Relaxed structures: Pbcm PbO(100) on I4/mmm Ba2PbO4(110)

3 cells of PbO(100) on 2 of Ba2PbO4(110), with [01-1] along [1-1-1]; the film is strained by +3.3% and +0.2% in the plane and −0.6% along its normal. The learned potential PET-MAD placed the film on the substrate, for up to three pairs of terminations. DFT then relaxed up to 6 Å on each side of the interface, with the rest of the substrate held and the rest of the film rigid, and the same atoms of each slab alone.

The interface (24 Ba, 96 O and 60 Pb atoms), relaxed in r2SCAN+rVV10:
180
Lattice="3.0479 6.6224 0 -9.1436 6.6224 0 0 0 53.76" pbc="T T F"
O -8.112 6.624 6.768
O -2.016 6.624 6.768
O -5.891 4.543 7.845
O 0.204 4.543 7.845
Pb -6.274 6.62 7.792
Pb -0.179 6.62 7.792
O -2.844 2.075 7.853
O -5.891 8.698 7.853
Ba -0.055 1.981 7.96
Ba -3.102 4.64 7.96
Ba -3.103 8.604 7.96
Ba -6.15 11.262 7.96
O -4.463 6.62 9.242
O 1.633 6.62 9.242
O -7.416 6.62 9.608
O -1.321 6.62 9.608
O -0.03 2.16 10.882
O -3.08 4.461 10.882
Pb -9.135 6.621 10.9
Pb -3.039 6.621 10.9
O -3.078 8.782 10.882
O -6.128 11.083 10.882
Ba -6.046 4.72 10.954
Ba 0.05 4.72 10.954
Ba -6.049 8.524 10.954
Ba 0.046 8.524 10.954
O -7.62 6.622 12.466
O -4.572 6.622 12.466
O -1.524 6.622 12.466
O 1.524 6.622 12.466
Ba 0 1.917 13.99
O -6.096 4.462 13.99
O 0 4.462 13.99
Ba -3.048 4.705 13.99
Pb -6.096 6.622 13.99
Pb 0 6.622 13.99
Ba -3.048 8.54 13.99
O -6.096 8.783 13.99
O 0 8.783 13.99
Ba -6.096 11.327 13.99
O -7.62 6.622 15.514
O -4.572 6.622 15.514
O -1.524 6.622 15.514
O 1.524 6.622 15.514
Pb 0 0 17.038
O 0 2.161 17.038
O -3.048 4.462 17.038
Ba -6.096 4.705 17.038
Ba 0 4.705 17.038
Pb -3.048 6.622 17.038
Ba -6.096 8.54 17.038
Ba 0 8.54 17.038
O -3.048 8.783 17.038
O -6.096 11.084 17.038
O -7.62 6.622 18.562
O -4.572 6.622 18.562
O -1.524 6.622 18.562
O 1.524 6.622 18.562
Ba 0.051 1.906 20.08
O -6.131 4.462 20.1
O -0.043 4.463 20.094
Ba -2.984 4.721 20.074
Pb -6.085 6.62 20.096
Pb 0.009 6.615 20.108
Ba -2.998 8.523 20.068
O -6.121 8.778 20.106
O -0.045 8.777 20.12
Ba -6.05 11.347 20.077
O -4.423 6.604 21.446
O 1.664 6.617 21.453
O -7.504 6.615 21.747
O -1.401 6.603 21.773
O 0.188 2.124 22.959
Ba -6.127 4.651 23.015
Ba -6.124 8.609 23.007
Ba -0.019 8.621 23.014
O -2.862 8.731 22.993
O -5.925 11.145 23.02
O -2.88 4.538 23.073
Ba -0.009 4.655 23.114
Pb -3.171 6.635 23.173
Pb 2.931 6.642 23.173
O -4.929 6.664 24.329
O 1.171 6.679 24.33
Pb -5.291 5.031 26.542
Pb -3.877 8.216 26.546
Pb -6 12.62 26.549
Pb -1.895 3.768 26.573
Pb -0.223 7.083 26.559
Pb -7.298 9.318 26.586
O 1.281 4.892 27.107
O -3.204 5.61 27.123
O -0.717 9.32 27.071
O -5.257 10.062 27.091
O -1.22 1.163 27.161
O -5.78 7.164 27.193
O -1.245 3.788 28.676
O -5.766 4.557 28.721
O -0.647 6.687 28.732
O -3.237 8.246 28.716
O -7.795 8.912 28.668
O -5.333 12.649 28.683
Pb -1.361 9.352 29.226
Pb -4.782 10.45 29.238
Pb -0.723 1.593 29.271
Pb 0.65 4.855 29.261
Pb -2.741 6.067 29.268
Pb -6.466 7.059 29.294
Pb -1.878 3.803 32.434
Pb -5.259 4.944 32.428
Pb -0.18 7.151 32.428
Pb -3.91 8.218 32.434
Pb -7.292 9.359 32.428
Pb -5.942 12.633 32.434
O -1.204 1.325 32.985
O -3.819 2.815 32.985
O 1.261 5.022 32.985
O -3.236 5.74 32.985
O -5.85 7.23 32.985
O -5.268 10.155 32.985
O -1.29 3.928 34.578
O -5.782 4.639 34.57
O -8.401 6.135 34.578
O -0.702 6.846 34.57
O -3.322 8.342 34.578
O -7.814 9.054 34.57
Pb -0.69 1.629 35.129
Pb 0.668 4.886 35.126
Pb -2.722 6.044 35.129
Pb -6.444 7.093 35.126
Pb -1.364 9.3 35.126
Pb -4.754 10.459 35.129
Pb -1.878 3.803 38.313
Pb -5.259 4.944 38.307
Pb -0.18 7.151 38.307
Pb -3.91 8.218 38.313
Pb -7.292 9.359 38.307
Pb -5.942 12.633 38.313
O -1.204 1.325 38.864
O -3.819 2.815 38.865
O 1.261 5.022 38.865
O -3.236 5.74 38.864
O -5.85 7.23 38.865
O -5.268 10.155 38.864
O -5.782 4.639 40.45
O -0.702 6.846 40.45
O -7.814 9.054 40.45
O -1.29 3.928 40.457
O -8.401 6.135 40.457
O -3.322 8.342 40.457
Pb -0.69 1.629 41.008
Pb 0.668 4.886 41.006
Pb -2.722 6.044 41.008
Pb -6.444 7.093 41.006
Pb -1.364 9.3 41.006
Pb -4.754 10.459 41.008
Pb -1.884 3.849 44.228
Pb -5.286 5.002 44.225
Pb -0.206 7.21 44.225
Pb -3.916 8.264 44.228
Pb -7.318 9.417 44.225
Pb -5.948 12.679 44.228
O -1.179 1.27 44.79
O -3.783 2.782 44.79
O 1.297 4.989 44.79
O -3.211 5.685 44.79
O -5.815 7.197 44.79
O -5.242 10.1 44.79
O -1.244 3.876 46.361
O -5.749 4.578 46.357
O -8.356 6.083 46.361
O -0.669 6.785 46.357
O -3.276 8.291 46.361
O -7.781 8.993 46.357
Pb -0.714 1.69 46.921
Pb 0.655 4.955 46.919
Pb -2.745 6.105 46.921
Pb -6.457 7.163 46.919
Pb -1.377 9.37 46.919
Pb -4.777 10.52 46.921

The strained slab of Pbcm PbO(100) alone (48 O and 48 Pb atoms), relaxed in r2SCAN+rVV10:
96
Lattice="3.0479 6.6224 0 -9.1436 6.6224 0 0 0 33.6" pbc="T T F"
Pb -1.785 3.851 6.609
Pb -5.179 5.003 6.607
Pb -0.1 7.211 6.608
Pb -3.817 8.265 6.609
Pb -7.211 9.419 6.609
Pb -5.848 12.681 6.609
O -1.076 1.27 7.181
O -3.677 2.776 7.178
O 1.403 4.984 7.177
O -3.107 5.685 7.18
O -5.709 7.19 7.178
O -5.138 10.1 7.181
O -1.14 3.885 8.731
O -5.65 4.582 8.729
O -8.25 6.093 8.73
O -0.57 6.79 8.729
O -3.171 8.3 8.73
O -7.681 8.996 8.73
Pb -0.609 1.692 9.306
Pb 0.757 4.952 9.302
Pb -2.641 6.107 9.305
Pb -6.354 7.159 9.302
Pb -1.275 9.367 9.302
Pb -4.674 10.521 9.306
Pb -1.795 3.803 12.517
Pb -5.176 4.944 12.511
Pb -0.096 7.151 12.511
Pb -3.827 8.218 12.517
Pb -7.208 9.359 12.511
Pb -5.859 12.633 12.517
O -1.121 1.325 13.069
O -3.735 2.815 13.069
O 1.345 5.022 13.069
O -3.152 5.74 13.069
O -5.767 7.23 13.069
O -5.184 10.155 13.069
O -1.206 3.928 14.661
O -5.698 4.639 14.654
O -8.318 6.135 14.661
O -0.619 6.846 14.654
O -3.238 8.342 14.661
O -7.73 9.054 14.654
Pb -0.607 1.629 15.212
Pb 0.752 4.886 15.21
Pb -2.639 6.044 15.212
Pb -6.36 7.093 15.21
Pb -1.28 9.3 15.21
Pb -4.67 10.459 15.212
Pb -1.795 3.803 18.396
Pb -5.176 4.944 18.39
Pb -0.096 7.151 18.39
Pb -3.827 8.218 18.396
Pb -7.208 9.359 18.39
Pb -5.859 12.633 18.396
O -1.121 1.325 18.948
O -3.735 2.815 18.948
O 1.345 5.022 18.948
O -3.152 5.74 18.948
O -5.767 7.23 18.948
O -5.184 10.155 18.948
O -1.206 3.928 20.54
O -5.698 4.639 20.533
O -8.318 6.135 20.54
O -0.619 6.846 20.533
O -3.238 8.342 20.54
O -7.73 9.054 20.533
Pb -0.607 1.629 21.091
Pb 0.752 4.886 21.089
Pb -2.639 6.044 21.091
Pb -6.36 7.093 21.089
Pb -1.28 9.3 21.089
Pb -4.67 10.459 21.091
Pb -1.8 3.849 24.311
Pb -5.202 5.002 24.308
Pb -0.122 7.21 24.308
Pb -3.832 8.264 24.311
Pb -7.234 9.417 24.308
Pb -5.864 12.679 24.311
O -1.095 1.27 24.873
O -3.699 2.782 24.873
O 1.38 4.989 24.873
O -3.127 5.685 24.873
O -5.731 7.197 24.873
O -5.159 10.1 24.873
O -1.16 3.876 26.444
O -5.665 4.578 26.44
O -8.272 6.083 26.444
O -0.586 6.785 26.44
O -3.192 8.291 26.444
O -7.697 8.993 26.44
Pb -0.63 1.69 27.004
Pb 0.738 4.955 27.003
Pb -2.662 6.105 27.004
Pb -6.373 7.163 27.003
Pb -1.294 9.37 27.003
Pb -4.694 10.52 27.004
